Relaxed surfaces of TiSiRe4 (Cmmm)

Miller indices refer to the conventional cell with roughly a = 4.2 Å, b = 9.6 Å, c = 4.2 Å. A slab's termination, or an adsorbate's site, needn't be the most stable one. Unless it was free, the lattice is the bulk crystal's, which may come from another functional.

A (010) slab with SiTi beyond the crystal's formula (Re8Si3Ti3), relaxed in r2SCAN:
14
Lattice="4.1915 0 0 0 4.1978 0 0 0 24.3382" pbc="T T F"
Ti 0 0 7.265
Si 2.096 2.099 7.369
Re 0 2.099 8.926
Re 2.096 0 8.958
Re 0 0 10.569
Re 2.096 2.099 10.589
Ti 2.096 0 12.169
Si 0 2.099 12.169
Re 2.096 2.099 13.749
Re 0 0 13.769
Re 2.096 0 15.381
Re 0 2.099 15.412
Si 2.096 2.099 16.969
Ti 0 0 17.074

A (010) slab with Si2 beyond the crystal's formula (Re16Si6Ti4), relaxed in r2SCAN:
26
Lattice="4.1915 0 0 0 8.3956 0 0 0 24.3382" pbc="T T F"
Ti 0 4.198 7.298
Si 2.096 2.074 7.578
Si 2.096 6.322 7.578
Re 0 2.149 8.931
Re 0 6.247 8.931
Re 2.096 0 9.005
Re 2.096 4.198 9.011
Re 0 0 10.522
Re 2.096 2.09 10.606
Re 0 4.198 10.572
Re 2.096 6.305 10.606
Ti 2.096 0 12.169
Si 0 2.067 12.169
Ti 2.096 4.198 12.169
Si 0 6.329 12.169
Re 2.096 2.09 13.732
Re 2.096 6.305 13.732
Re 0 0 13.816
Re 0 4.198 13.766
Re 2.096 0 15.333
Re 2.096 4.198 15.327
Re 0 2.149 15.407
Re 0 6.247 15.407
Si 2.096 2.074 16.76
Si 2.096 6.322 16.76
Ti 0 4.198 17.04

A (010) slab with Re4Si2 beyond the crystal's formula (Re12Si4Ti2), relaxed in r2SCAN:
18
Lattice="4.1915 0 0 0 4.1978 0 0 0 29.1572" pbc="T T F"
Si 2.096 2.099 7.722
Re 2.096 0 9.044
Re 0 2.099 8.951
Re 0 0 10.53
Re 2.096 2.099 10.624
Ti 2.096 0 12.16
Si 0 2.099 12.16
Re 0 0 13.783
Re 2.096 2.099 13.753
Re 2.096 0 15.374
Re 0 2.099 15.404
Ti 0 0 16.997
Si 2.096 2.099 16.997
Re 0 2.099 18.533
Re 2.096 0 18.628
Re 0 0 20.113
Re 2.096 2.099 20.206
Si 0 2.099 21.435
